Relaxed point defects in BiNbCe2Ba4O12 (R-3)

Each is one defect in a periodic cell, named by the atoms that it adds and removes. Nearby atoms may have rearranged, and its site needn't be the most stable one. Unless it was free, the lattice is the bulk crystal's, which may come from another functional.

One O vacancy (Ba12Bi3Ce6Nb3O35, charge +2), loosely relaxed in r2SCAN:
59
Lattice="-3.0893 -1.7836 -9.994 -9.2678 -5.3508 0 -9.2678 5.3508 0" pbc="T T T"
Bi -15.493 -1.786 -9.983
Bi -12.262 -7.055 -9.929
O -17.631 -1.207 -8.903
O -9.09 -3.732 -8.69
Ba -6.14 -3.508 -8.698
Ba -12.429 -3.434 -8.681
O -11.057 -1.13 -8.695
O -4.8 -1.147 -8.703
Ba -9.274 1.656 -8.67
O -12.056 1.772 -8.711
O -15.148 -3.591 -8.614
O -7.864 -0.663 -8.587
O -14.103 -0.586 -8.552
Ce -18.457 -0.024 -7.362
Ce -12.376 0.034 -7.419
Ce -6.165 -0.024 -7.413
O -10.905 -4.308 -6.306
O -18.884 -1.958 -6.269
Ba -9.293 -1.795 -6.274
O -12.621 -1.98 -6.21
O -6.462 -1.949 -6.162
Ba -15.385 -1.828 -6.219
O -16.695 0.669 -6.194
O -13.682 -4.693 -6.104
Ba -3.118 -1.795 -6.115
O -10.574 0.703 -6.118
O -13.85 1.233 -6.126
O -7.721 1.193 -6.139
Nb -12.365 -3.575 -4.997
Nb -6.15 -3.55 -4.97
Nb -9.244 1.783 -4.988
O -11.006 -2.52 -3.964
O -13.931 -2.996 -3.919
O -7.753 -2.987 -3.894
O -15.145 0.144 -3.859
O -10.817 2.468 -3.854
O -7.963 2.91 -3.938
O -4.861 -2.482 -3.848
O -2.762 0.142 -3.83
O -9.023 0.183 -3.817
Ba -12.317 0.036 -3.698
Ba -6.174 -0.005 -3.702
Ba -18.496 0.019 -3.65
Ce -15.438 -1.777 -2.553
Ce -9.273 -1.783 -2.54
Ce -2.999 -1.723 -2.507
O -13.669 -1.215 -1.472
O -9.614 -3.575 -1.381
O -7.546 -1.244 -1.425
O -16.844 -0.606 -1.395
O -6.515 1.804 -1.374
O -12.575 1.854 -1.378
O -4.374 -0.623 -1.324
Ba -15.344 1.798 -1.347
Ba -12.322 -3.574 -1.198
O -10.613 -0.628 -1.245
Ba -9.263 1.825 -1.188
O -10.513 4.333 -1.169
Bi -6.193 -0.026 -0.008

One Ba vacancy (Ba11Bi3Ce6Nb3O36, charge -2), loosely relaxed in r2SCAN:
59
Lattice="-3.0893 -1.7836 -9.994 -9.2678 -5.3508 0 -9.2678 5.3508 0" pbc="T T T"
Bi -15.442 -1.77 -9.986
Bi -3.098 -1.783 -9.973
Bi -9.256 -1.792 -9.942
O -10.836 -5.745 -8.889
O -5.104 -1.126 -8.918
O -11.923 1.517 -8.912
Ba -12.394 -3.562 -8.709
Ba -15.43 1.751 -8.741
Ba -9.248 1.813 -8.705
O -15.143 -3.568 -8.609
O -11.03 -1.323 -8.567
O -17.198 -1.146 -8.628
O -14.044 -0.594 -8.584
O -8.786 -3.572 -8.541
O -7.985 -0.48 -8.51
Ce -9.321 -5.356 -7.415
Ce -12.325 0.043 -7.424
Ce -6.155 -0.03 -7.414
Ba -15.443 -1.776 -6.261
Ba -9.253 -1.787 -6.256
O -13.675 -4.444 -6.16
O -10.805 -4.028 -6.172
O -6.534 -1.994 -6.185
O -10.44 0.673 -6.184
O -18.615 -1.983 -6.147
O -12.644 -1.781 -6.05
O -16.826 0.645 -6.051
O -13.996 1.08 -6.138
O -7.568 1.145 -6.026
Nb -12.356 -3.557 -5.01
Nb -15.436 1.787 -5.013
Nb -9.267 1.774 -5.003
O -7.822 -3.029 -3.862
O -11.079 -2.393 -3.85
O -8.898 0.069 -3.862
O -12.032 -5.062 -3.765
O -13.952 -2.951 -3.827
O -5.034 -2.512 -3.766
O -15.171 0.12 -3.806
O -10.751 2.23 -3.773
O -7.972 2.831 -3.786
Ba -18.493 -0.002 -3.698
Ba -12.388 -0.033 -3.736
Ba -6.189 0.03 -3.712
Ce -3.075 -1.769 -2.671
Ce -9.258 -1.801 -2.574
Ce -15.462 -1.781 -2.548
O -10.626 4.147 -1.458
O -9.636 -3.61 -1.406
O -16.837 -0.554 -1.376
O -4.377 -0.603 -1.399
O -12.69 1.87 -1.404
Ba -12.348 -3.578 -1.291
O -13.766 -1.213 -1.325
O -7.546 -1.246 -1.342
O -10.566 -0.623 -1.303
Ba -15.443 1.783 -1.274
Ba -9.267 1.794 -1.281
O -6.545 1.822 -1.303

One Ce vacancy (Ba12Bi3Ce5Nb3O36, charge -4), loosely relaxed in r2SCAN:
59
Lattice="-3.0893 -1.7836 -9.994 -9.2678 -5.3508 0 -9.2678 5.3508 0" pbc="T T T"
Bi -21.58 -1.759 -9.936
Ba -6.249 -3.56 -9.336
O -9.076 -3.854 -8.959
O -11.98 1.616 -8.869
O -4.959 -1.241 -8.817
O -17.332 -1.355 -8.669
Ba -9.308 1.675 -8.709
Ba -12.313 -3.628 -8.553
O -7.931 -0.671 -8.557
O -14.155 -0.469 -8.648
O -14.931 -3.669 -8.476
O -11.109 -1.276 -8.355
O -11.147 -6.043 -7.988
Ce -6.128 -0.063 -7.425
Ce -18.528 -0.009 -7.401
Ce -12.451 0.045 -7.414
O -16.623 0.764 -6.408
Ba -15.517 -1.789 -6.32
Ba -9.259 -1.676 -6.284
O -7.658 1.278 -6.273
O -10.732 -3.867 -6.183
O -12.873 -1.888 -6.182
O -10.518 0.857 -6.236
O -13.538 -4.731 -6.122
O -13.772 1.328 -6.069
O -6.494 -1.827 -6.009
O -18.666 -1.778 -5.906
Ba -12.235 3.599 -5.753
Nb -6.225 -3.575 -5.03
Nb -12.328 -3.488 -4.995
Nb -9.202 1.752 -4.978
O -8.816 0.003 -4.068
O -7.903 -3.176 -3.963
O -15.224 0.012 -4.013
O -11.928 -5.018 -3.882
O -11.184 -2.224 -3.906
O -13.974 -3.088 -3.845
O -5.059 -2.654 -3.791
O -10.654 2.24 -3.81
O -7.883 2.724 -3.773
Ba -5.959 -0.132 -3.649
Ba -12.436 0.297 -3.567
Ba -18.608 -0.163 -3.541
Ce -15.407 -1.81 -2.562
Ce -9.294 -1.759 -2.637
O -7.49 -1.191 -1.625
O -13.63 -1.31 -1.47
Ba -12.306 -3.803 -1.386
O -9.628 -3.454 -1.372
Ba -6.045 -3.471 -1.42
O -16.697 -0.486 -1.431
O -10.514 -0.447 -1.422
O -4.597 -0.471 -1.309
O -12.734 1.658 -1.26
Ba -9.418 1.968 -1.315
O -10.511 4.328 -1.277
O -6.626 1.949 -1.166
Bi -6.259 -0.007 -0.053
Bi -12.356 -0.042 -0.015

One Nb vacancy (Ba12Bi3Ce6Nb2O36, charge -5), loosely relaxed in r2SCAN:
59
Lattice="-3.0893 -1.7836 -9.994 -9.2678 -5.3508 0 -9.2678 5.3508 0" pbc="T T T"
Bi -15.494 -1.688 -9.992
O -11.84 1.605 -8.898
O -15.021 -3.604 -8.765
O -11.146 -1.339 -8.795
O -7.867 -0.47 -8.775
Ba -9.223 1.766 -8.797
Ba -12.407 -3.614 -8.731
O -17.212 -1.336 -8.552
O -11.085 -5.908 -8.528
O -4.828 -1.322 -8.504
O -14.188 -0.497 -8.465
O -8.779 -3.482 -8.401
Ba -6.164 -3.55 -7.895
Ce -12.263 -0.032 -7.487
Ce -18.569 -0.038 -7.443
Ce -6.197 0.078 -7.449
O -10.352 0.583 -6.262
O -13.618 -4.578 -6.156
Ba -15.409 -1.677 -6.204
Ba -3.183 -1.734 -6.165
O -6.62 -1.504 -6.156
O -13.386 1.195 -6.217
O -7.651 1.423 -6.208
O -10.778 -4.07 -6.089
O -12.639 -1.9 -6.086
Ba -9.186 -1.888 -6.129
O -16.989 0.393 -6.14
O -9.73 3.407 -6.109
Nb -9.274 1.77 -5.046
Nb -12.35 -3.554 -4.95
O -11.894 -5.19 -3.888
O -4.635 -2.175 -3.855
Ba -12.434 0.107 -3.869
O -8.985 0.117 -3.911
O -10.846 2.289 -3.908
O -13.974 -3.205 -3.789
O -8.241 -2.977 -3.78
O -15.006 -0.278 -3.834
Ba -6.217 -0.104 -3.79
Ba -18.443 -0.048 -3.83
O -8.007 2.796 -3.841
O -11.271 -2.366 -3.735
Ce -3.054 -1.743 -2.552
Ce -15.43 -1.864 -2.545
Ce -9.36 -1.749 -2.507
Ba -6.199 -3.577 -2.097
O -12.846 1.699 -1.594
O -7.436 -1.283 -1.532
O -16.796 -0.46 -1.494
O -10.538 4.126 -1.466
O -4.413 -0.445 -1.444
Ba -9.214 1.832 -1.266
Ba -12.404 -3.549 -1.2
O -13.758 -1.312 -1.223
O -10.479 -0.443 -1.2
O -6.603 1.819 -1.23
O -9.785 -3.387 -1.096
Bi -9.266 -5.35 -0.001
Bi -6.131 -0.096 -0.003

One Bi vacancy (Ba12Bi2Ce6Nb3O36, charge -3), loosely relaxed in r2SCAN:
59
Lattice="-3.0893 -1.7836 -9.994 -9.2678 -5.3508 0 -9.2678 5.3508 0" pbc="T T T"
Bi -9.264 -1.781 -9.983
Ba -12.346 -3.789 -8.86
Ba -15.283 1.865 -8.889
Ba -9.466 1.91 -8.863
O -10.801 -5.9 -8.593
O -8.751 -3.615 -8.624
O -14.997 -3.539 -8.599
O -17.22 -1.266 -8.623
O -11.117 -1.345 -8.642
O -4.963 -1.067 -8.633
O -14.153 -0.531 -8.585
O -7.989 -0.393 -8.594
O -12.082 1.611 -8.628
Ce -12.368 -0.058 -7.414
Ce -18.479 0.017 -7.38
Ce -6.227 0.048 -7.412
Ba -3.111 -1.792 -6.724
Ba -15.429 -1.783 -6.293
Ba -9.273 -1.761 -6.289
O -13.557 -4.702 -6.161
O -10.793 -4.023 -6.198
O -6.536 -1.934 -6.157
O -9.641 3.349 -6.2
O -16.645 0.627 -6.132
O -10.522 0.651 -6.141
O -13.822 1.275 -6.099
O -12.72 -1.851 -6.033
O -7.6 1.282 -6.046
Nb -12.33 -3.601 -5.001
Nb -15.444 1.784 -4.999
Nb -9.292 1.818 -4.997
O -8.904 0.07 -3.959
O -14.019 -3.067 -3.945
O -7.798 -3.057 -3.893
O -11.098 -2.436 -3.856
O -4.981 -2.411 -3.854
O -11.981 -5.132 -3.797
O -15.082 0.152 -3.836
O -10.829 2.24 -3.8
O -8.067 2.919 -3.833
Ba -12.347 -0.021 -3.709
Ba -6.198 0 -3.703
Ba -18.51 0.008 -3.275
Ce -15.396 -1.829 -2.586
Ce -3.14 -1.8 -2.619
Ce -9.252 -1.724 -2.586
O -9.544 -3.392 -1.37
O -13.633 -1.388 -1.403
O -7.47 -1.254 -1.407
O -16.658 -0.711 -1.364
O -4.399 -0.519 -1.371
O -10.505 -0.442 -1.352
O -12.865 1.834 -1.37
O -6.623 1.758 -1.396
O -10.818 4.114 -1.404
Ba -12.16 -3.69 -1.142
Ba -6.331 -3.648 -1.118
Ba -9.274 2 -1.143
Bi -12.358 -0.001 -0.012

One interstitial O atom (Ba12Bi3Ce6Nb3O37, charge -2), loosely relaxed in r2SCAN:
61
Lattice="-3.0893 -1.7836 -9.994 -9.2678 -5.3508 0 -9.2678 5.3508 0" pbc="T T T"
Bi -12.238 -7.054 -9.976
Bi -9.273 -1.791 -9.968
Bi -15.678 -1.659 -9.842
O -18.019 -1.505 -9.43
O -13.618 -0.632 -8.98
O -7.61 -0.636 -8.867
Ba -15.31 1.854 -8.772
O -8.769 -3.572 -8.656
Ba -12.403 -3.441 -8.713
O -4.665 -1.1 -8.589
Ba -9.28 1.514 -8.623
O -11.131 -5.692 -8.506
O -11.923 1.804 -8.48
O -15.151 -3.478 -8.45
O -10.738 -1.153 -8.293
O -16.192 -0.446 -7.956
Ce -18.349 -0.151 -7.709
Ce -12.369 -0.013 -7.413
Ce -6.121 -0.018 -7.439
O -18.743 -2.009 -6.262
Ba -3.002 -1.732 -6.325
O -14.019 1.23 -6.281
Ba -9.224 -1.922 -6.207
O -6.479 -1.884 -6.163
O -7.792 1.026 -6.169
O -10.843 -4.148 -6.129
Ba -15.42 -1.914 -6.075
O -12.747 -1.942 -6.125
O -13.694 -4.688 -6.02
O -10.668 0.699 -5.929
O -7.736 -4.428 -5.802
Nb -12.317 -3.573 -5.002
Nb -6.188 -3.572 -5.033
Nb -9.257 1.764 -4.986
O -4.772 -2.446 -3.964
O -7.874 2.864 -3.982
O -11.04 -2.421 -3.921
O -15.048 0.213 -3.861
Ba -9.27 -5.343 -3.788
O -13.919 -3.05 -3.771
Ba -6.177 -0.042 -3.797
O -2.711 0.191 -3.782
O -10.721 2.511 -3.795
O -7.604 -2.731 -3.697
O -8.929 0.24 -3.72
Ba -12.344 0.023 -3.615
Ce -3.098 -1.734 -2.569
Ce -15.426 -1.759 -2.511
Ce -9.317 -1.738 -2.504
O -16.936 -0.468 -1.746
O -4.627 -0.568 -1.58
O -13.634 -1.277 -1.482
Ba -6.219 -3.469 -1.437
O -10.74 -0.593 -1.447
O -12.762 1.865 -1.367
Ba -12.37 -3.579 -1.317
O -9.709 -3.542 -1.336
Ba -9.365 1.811 -1.301
O -6.69 1.978 -1.168
O -10.801 4.203 -1.172
O -7.793 -1.197 -1.071

One interstitial Ba atom (Ba13Bi3Ce6Nb3O36, charge +2), loosely relaxed in r2SCAN:
61
Lattice="-3.0893 -1.7836 -9.994 -9.2678 -5.3508 0 -9.2678 5.3508 0" pbc="T T T"
Ba -16.452 1.078 -9.608
O -17.514 -1.111 -9.003
O -11.179 -1.038 -8.975
O -4.797 -0.573 -8.932
Ba -12.364 -3.629 -8.735
Ba -9.265 1.77 -8.74
O -14.115 -0.274 -8.577
O -11.113 -5.985 -8.526
O -9.447 -3.576 -8.523
O -7.873 -0.612 -8.546
O -15.319 -3.31 -8.356
O -11.905 1.864 -8.277
Ba -14.373 2.354 -8.042
Ce -18.616 -0.068 -7.425
Ce -12.265 -0.086 -7.408
Ce -6.186 0.124 -7.416
O -16.541 0.86 -6.464
O -12.472 -2.064 -6.285
Ba -9.17 -1.918 -6.321
Ba -15.424 -1.685 -6.25
O -18.648 -1.993 -6.206
O -13.52 -4.715 -6.149
O -6.304 -1.846 -6.098
O -10.385 0.578 -6.117
Ba -12.085 3.659 -6.084
O -10.668 -4.358 -5.923
O -13.702 1.106 -5.899
O -7.554 1.161 -5.927
Nb -12.347 -3.605 -5
Nb -9.195 1.699 -4.975
Nb -15.452 1.767 -4.993
O -7.835 -3.008 -4.025
O -13.939 -2.947 -3.976
O -10.821 2.461 -3.969
O -11.095 -2.481 -3.833
O -4.999 -2.519 -3.829
Ba -18.523 -0.072 -3.755
Ba -12.364 -0.054 -3.78
O -15.364 0.108 -3.847
O -2.803 0.15 -3.755
O -8.001 2.881 -3.798
Ba -6.18 -0.064 -3.729
O -9.053 0.2 -3.673
Ce -12.363 3.507 -2.668
Ce -15.444 -1.896 -2.572
Ce -9.299 -1.821 -2.596
O -12.826 1.566 -1.731
O -9.35 -3.77 -1.576
Ba -15.691 1.634 -1.574
O -4.556 -0.741 -1.515
O -6.592 1.681 -1.488
O -7.584 -1.28 -1.417
Ba -12.299 -3.751 -1.318
O -13.687 -1.452 -1.3
Ba -9.355 1.725 -1.266
O -16.738 -0.777 -1.216
O -10.583 -0.889 -1.135
O -10.955 3.958 -1.074
Bi -12.388 -0.167 -0.07
Bi -6.292 0.027 -0.054
Bi -18.459 0.011 -0.048

One interstitial Ce atom (Ba12Bi3Ce7Nb3O36, charge +4), loosely relaxed in r2SCAN:
61
Lattice="-3.0893 -1.7836 -9.994 -9.2678 -5.3508 0 -9.2678 5.3508 0" pbc="T T T"
Ba -6.078 -2.677 -9.589
O -10.769 -5.863 -8.946
O -7.645 -0.53 -8.917
Ba -12.455 -3.609 -8.782
O -14.151 -0.078 -8.8
O -11.032 -1.14 -8.73
Ba -9.189 1.74 -8.695
O -15.137 -3.459 -8.46
O -4.572 -0.783 -8.537
O -8.401 -3.844 -8.378
O -11.896 1.855 -8.373
O -16.982 -1.159 -8.147
Ce -15.779 0.682 -7.573
Ce -12.298 -0.016 -7.424
Ce -6.198 0.029 -7.421
Ce -18.787 -0.174 -7.283
O -6.411 -2.483 -6.544
O -10.957 -4.128 -6.377
O -12.716 -2.027 -6.275
Ba -9.241 -1.871 -6.306
Ba -3.288 -1.828 -6.303
O -7.864 0.968 -6.151
O -9.756 3.248 -6.192
O -14.091 0.749 -6.052
Ba -15.449 -2.174 -6.007
O -10.633 0.473 -5.992
O -13.917 -4.606 -5.898
O -16.919 0.4 -5.783
Nb -12.381 -3.574 -5.036
Nb -9.369 1.689 -4.966
Nb -6.208 -3.535 -4.764
O -4.921 -2.315 -4.098
O -2.7 0.079 -4.065
O -7.784 -2.794 -3.986
O -11.052 -2.547 -3.934
O -10.928 2.257 -3.883
O -7.979 2.764 -3.903
O -13.85 -2.852 -3.74
Ba -12.382 -0.072 -3.74
O -9.057 0.155 -3.687
Ba -9.281 -5.348 -3.615
Ba -6.264 0.103 -3.627
O -15.171 0.333 -3.552
Ce -3.097 -1.775 -2.757
Ce -15.483 -1.786 -2.493
Ce -9.3 -1.764 -2.538
O -4.474 -0.455 -1.63
O -10.649 4.202 -1.593
Ba -12.355 -3.364 -1.451
O -12.76 1.877 -1.471
O -9.513 -3.58 -1.402
O -7.592 -1.192 -1.361
O -10.74 -0.728 -1.251
O -16.79 -0.643 -1.316
Ba -9.377 1.787 -1.308
O -6.606 1.753 -1.285
Ba -6.162 -3.521 -1.154
O -13.871 -1.197 -1.174
Bi -6.236 0.028 -0.06
Bi -18.407 0.023 -0.008
Bi -12.404 0.025 -0.005

One interstitial Nb atom (Ba12Bi3Ce6Nb4O36, charge +5), loosely relaxed in r2SCAN:
61
Lattice="-3.0893 -1.7836 -9.994 -9.2678 -5.3508 0 -9.2678 5.3508 0" pbc="T T T"
Ba -6.016 -2.673 -9.531
O -10.644 -5.87 -8.984
O -11.205 -1.023 -8.877
O -7.646 -0.523 -8.937
Ba -12.447 -3.598 -8.79
O -14.433 0.214 -8.703
Ba -9.253 1.709 -8.703
O -4.527 -0.711 -8.528
O -15.138 -3.434 -8.446
O -11.997 1.887 -8.373
O -8.149 -3.872 -8.275
O -16.753 -1.032 -7.99
Ce -12.394 0.014 -7.454
Ce -6.197 0.062 -7.458
Nb -15.834 0.637 -7.424
Ce -18.731 -0.169 -7.275
O -6.328 -2.717 -6.661
O -10.937 -4.213 -6.338
O -12.639 -2.047 -6.314
Ba -9.305 -1.813 -6.263
Ba -3.23 -1.76 -6.29
O -9.689 3.235 -6.286
O -7.898 0.904 -6.167
O -14.284 0.5 -6.06
O -10.706 0.52 -6.056
O -13.916 -4.589 -5.88
Ba -15.434 -2.213 -5.948
O -16.921 0.355 -5.756
Nb -12.375 -3.569 -5.03
Nb -9.375 1.698 -4.989
Nb -6.217 -3.568 -4.773
O -4.877 -2.361 -4.187
O -7.758 -2.71 -4.065
O -11.019 -2.538 -3.95
O -2.743 0.122 -3.983
O -10.942 2.355 -3.982
O -8.001 2.717 -3.9
Ba -12.349 -0.055 -3.753
O -13.814 -2.802 -3.725
O -9.164 0.141 -3.735
Ba -9.304 -5.365 -3.616
Ba -6.278 0.085 -3.632
O -15.201 0.354 -3.508
Ce -3.104 -1.778 -2.73
Ce -15.45 -1.774 -2.473
Ce -9.309 -1.761 -2.541
O -4.566 -0.572 -1.568
O -12.718 1.775 -1.589
O -10.636 4.196 -1.582
O -9.463 -3.583 -1.437
Ba -12.363 -3.4 -1.431
O -7.589 -1.152 -1.401
O -16.802 -0.727 -1.296
O -6.521 1.724 -1.307
Ba -9.327 1.799 -1.337
Ba -6.143 -3.489 -1.207
O -10.744 -0.74 -1.209
O -13.867 -1.169 -1.095
Bi -18.397 0.048 -0.01
Bi -6.246 0.026 -0.049
Bi -12.393 0.055 -0.011

One interstitial Nb atom (Ba12Bi3Ce6Nb4O36, charge +4, atomic moments summing to 0.9 μB), loosely relaxed in r2SCAN:
61
Lattice="-3.0893 -1.7836 -9.994 -9.2678 -5.3508 0 -9.2678 5.3508 0" pbc="T T T"
Ba -5.998 -2.652 -9.548
O -10.691 -5.853 -9.031
O -11.241 -1.068 -8.883
O -7.667 -0.535 -8.911
Ba -12.46 -3.612 -8.779
O -14.417 0.291 -8.714
Ba -9.216 1.723 -8.703
O -4.531 -0.699 -8.487
O -15.162 -3.455 -8.44
O -11.922 1.887 -8.354
O -8.096 -3.863 -8.338
O -16.703 -1.038 -7.974
Ce -12.387 0.017 -7.451
Ce -6.202 0.037 -7.431
Nb -15.84 0.654 -7.449
Ce -18.751 -0.171 -7.284
O -6.342 -2.674 -6.661
O -10.954 -4.143 -6.356
O -12.699 -2.034 -6.305
Ba -9.279 -1.832 -6.275
Ba -3.222 -1.766 -6.297
O -9.681 3.183 -6.281
O -10.679 0.464 -6.051
O -14.26 0.556 -6.065
O -7.877 0.875 -6.126
O -13.917 -4.6 -5.872
Ba -15.443 -2.213 -5.938
O -16.894 0.39 -5.75
Nb -12.376 -3.567 -5.035
Nb -9.387 1.688 -4.992
Nb -6.208 -3.558 -4.779
O -4.882 -2.322 -4.202
O -7.756 -2.706 -4.058
O -11.007 -2.537 -3.961
O -2.722 0.111 -4.001
O -10.977 2.308 -3.999
O -8.031 2.714 -3.892
O -13.791 -2.817 -3.724
Ba -12.353 -0.078 -3.745
O -9.161 0.136 -3.698
Ba -9.296 -5.359 -3.619
Ba -6.288 0.086 -3.619
O -15.167 0.383 -3.507
Ce -3.116 -1.792 -2.746
Ce -15.457 -1.768 -2.469
Ce -9.311 -1.773 -2.548
O -4.562 -0.556 -1.57
O -12.728 1.765 -1.596
O -10.645 4.147 -1.631
O -9.508 -3.602 -1.443
Ba -12.38 -3.361 -1.441
O -7.591 -1.174 -1.397
O -16.82 -0.66 -1.294
O -6.544 1.711 -1.275
Ba -9.337 1.784 -1.345
Ba -6.139 -3.495 -1.205
O -10.76 -0.773 -1.231
O -13.851 -1.14 -1.045
Bi -18.392 0.04 -0.006
Bi -6.257 0.007 -0.039
Bi -12.374 0.056 0.001

One interstitial Bi atom (Ba12Bi4Ce6Nb3O36, charge +5), loosely relaxed in r2SCAN:
61
Lattice="-3.0893 -1.7836 -9.994 -9.2678 -5.3508 0 -9.2678 5.3508 0" pbc="T T T"
Bi -9.342 -1.819 -9.977
Bi -3.108 -1.77 -9.908
O -15.206 -3.547 -8.912
Ba -12.35 -3.579 -8.8
Ba -6.231 -3.567 -8.848
O -17.044 -1.178 -8.768
O -14.066 -0.731 -8.776
O -11.981 1.668 -8.845
O -7.709 -0.754 -8.74
O -10.902 -6.028 -8.609
O -9.021 -3.643 -8.633
Ba -9.221 1.733 -8.633
O -10.99 -1.193 -8.471
O -4.663 -1.201 -8.513
Ce -18.482 -0.011 -7.47
Ce -6.183 -0.01 -7.476
Ce -12.36 0.05 -7.492
Ba -15.32 -1.993 -6.55
O -16.482 0.731 -6.377
O -13.765 -4.341 -6.301
Ba -9.326 -1.784 -6.253
Ba -2.908 -1.64 -6.26
O -7.752 1.044 -6.332
O -18.591 -1.962 -6.237
O -10.602 0.807 -6.154
O -13.755 1.435 -6.231
O -12.622 -1.822 -6.063
O -10.84 -4.267 -5.988
O -6.455 -1.748 -5.954
Nb -6.025 -3.407 -5.168
Nb -12.446 -3.505 -5.086
Nb -9.268 1.752 -5.028
Bi -17.135 -0.337 -4.414
O -15.048 -0.195 -4.226
O -7.632 2.65 -4.063
O -3.271 -0.054 -4.011
O -7.748 -3.414 -3.928
O -8.995 0.095 -3.931
O -11.066 -2.512 -3.823
Ba -12.338 -0.008 -3.792
O -10.651 2.49 -3.814
O -13.787 -3.029 -3.664
O -4.974 -2.788 -3.676
Ba -6.158 0.056 -3.729
Ba -10.258 -4.87 -3.077
Ce -15.312 -1.904 -2.514
Ce -3.234 -1.846 -2.54
Ce -9.341 -1.693 -2.538
O -17.005 -0.532 -2.121
O -7.652 -1.166 -1.439
O -4.605 -0.72 -1.393
O -10.775 -0.424 -1.378
Ba -6.272 -3.598 -1.319
O -13.76 -0.983 -1.265
Ba -9.3 1.934 -1.307
O -12.703 1.759 -1.213
O -9.796 -3.243 -1.096
O -6.497 1.958 -1.122
O -10.997 4.225 -1.146
Ba -12.57 -3.524 -1.041
Bi -12.358 0.041 -0.048

One interstitial Bi atom (Ba12Bi4Ce6Nb3O36, charge +3), loosely relaxed in r2SCAN:
61
Lattice="-3.0893 -1.7836 -9.994 -9.2678 -5.3508 0 -9.2678 5.3508 0" pbc="T T T"
Bi -15.488 -1.738 -9.963
Ba -6.099 -2.582 -9.646
O -10.704 -5.908 -8.983
O -7.624 -0.494 -8.974
O -13.759 -0.779 -8.878
Ba -12.459 -3.533 -8.787
Ba -9.229 1.721 -8.683
O -15.156 -3.484 -8.517
O -10.754 -1.156 -8.5
O -4.545 -0.753 -8.492
O -11.982 1.784 -8.5
O -8.499 -3.78 -8.344
O -16.986 -1.177 -8.106
Bi -15.836 0.731 -7.614
Ce -12.319 -0.062 -7.445
Ce -6.208 0.03 -7.425
Ce -18.781 -0.154 -7.285
O -6.451 -2.43 -6.514
O -11.004 -4.129 -6.435
Ba -9.257 -1.858 -6.28
Ba -3.307 -1.877 -6.344
O -12.701 -2.014 -6.193
O -7.883 1.001 -6.197
O -9.806 3.271 -6.15
Ba -15.433 -2.131 -6.041
O -10.668 0.525 -5.974
O -14.003 0.834 -6.031
O -13.964 -4.585 -5.875
O -16.86 0.41 -5.796
Nb -12.385 -3.604 -5.034
Nb -9.38 1.698 -4.973
Nb -6.159 -3.554 -4.786
O -2.664 0.013 -4.157
O -4.907 -2.301 -4.093
O -11.004 -2.628 -3.951
O -7.72 -2.862 -3.881
O -7.959 2.76 -3.93
Ba -12.371 -0.128 -3.792
O -10.88 2.189 -3.775
Ba -9.269 -5.323 -3.654
O -13.823 -2.871 -3.708
O -9.01 0.111 -3.748
Ba -6.267 0.113 -3.637
O -15.093 0.314 -3.571
Ce -3.088 -1.754 -2.766
Ce -15.513 -1.778 -2.492
Ce -9.309 -1.765 -2.547
O -4.436 -0.362 -1.729
O -10.634 4.249 -1.615
O -9.579 -3.534 -1.363
Ba -12.363 -3.263 -1.411
O -10.902 -0.749 -1.423
O -16.871 -0.54 -1.445
Ba -9.437 1.773 -1.309
O -12.744 2.087 -1.255
Ba -6.169 -3.504 -1.186
O -7.728 -1.152 -1.224
O -6.702 1.788 -1.244
O -14.012 -1.215 -1.119
Bi -18.422 0.04 -0.027
Bi -6.232 0.051 -0.043

One interstitial Bi atom (Ba12Bi4Ce6Nb3O36, charge +2, atomic moments summing to 0.9 μB), loosely relaxed in r2SCAN:
61
Lattice="-3.0893 -1.7836 -9.994 -9.2678 -5.3508 0 -9.2678 5.3508 0" pbc="T T T"
Bi -15.491 -1.739 -9.958
Ba -6.081 -2.576 -9.658
O -10.732 -5.891 -9.011
O -7.634 -0.501 -8.971
O -13.719 -0.789 -8.888
Ba -12.466 -3.528 -8.802
Ba -9.216 1.726 -8.677
O -15.162 -3.484 -8.53
O -10.744 -1.193 -8.474
O -4.534 -0.745 -8.473
O -11.948 1.776 -8.488
O -8.447 -3.767 -8.369
O -16.953 -1.193 -8.095
Bi -15.866 0.696 -7.631
Ce -12.316 -0.071 -7.439
Ce -6.21 0.015 -7.416
Ce -9.554 -5.503 -7.268
O -11.029 -4.033 -6.459
O -6.451 -2.399 -6.503
Ba -9.244 -1.865 -6.282
Ba -3.323 -1.898 -6.346
O -12.755 -1.981 -6.158
O -7.887 0.986 -6.191
O -9.834 3.214 -6.161
Ba -15.446 -2.154 -6.037
O -10.662 0.471 -5.967
O -13.959 0.902 -6.02
O -13.966 -4.587 -5.869
O -16.834 0.419 -5.79
Nb -12.388 -3.605 -5.041
Nb -9.393 1.69 -4.973
Nb -15.409 1.799 -4.793
O -2.63 -0.012 -4.214
O -4.927 -2.26 -4.084
O -7.72 -2.87 -3.883
O -10.997 -2.639 -3.949
O -7.997 2.756 -3.943
Ba -12.373 -0.158 -3.808
O -10.911 2.148 -3.782
O -13.807 -2.889 -3.697
O -9.005 0.095 -3.737
Ba -9.259 -5.307 -3.645
Ba -6.273 0.129 -3.635
O -15.06 0.334 -3.57
Ce -3.087 -1.748 -2.785
Ce -9.309 -1.774 -2.554
Ce -15.509 -1.78 -2.472
O -4.411 -0.33 -1.75
O -10.627 4.233 -1.662
O -16.88 -0.475 -1.462
O -9.607 -3.536 -1.359
Ba -12.369 -3.263 -1.396
O -10.902 -0.755 -1.437
Ba -9.453 1.76 -1.32
Ba -6.168 -3.493 -1.175
O -7.734 -1.166 -1.223
O -6.741 1.778 -1.211
O -12.75 2.138 -1.24
O -13.993 -1.21 -1.053
Bi -18.415 0.04 -0.038
Bi -6.23 0.045 -0.036
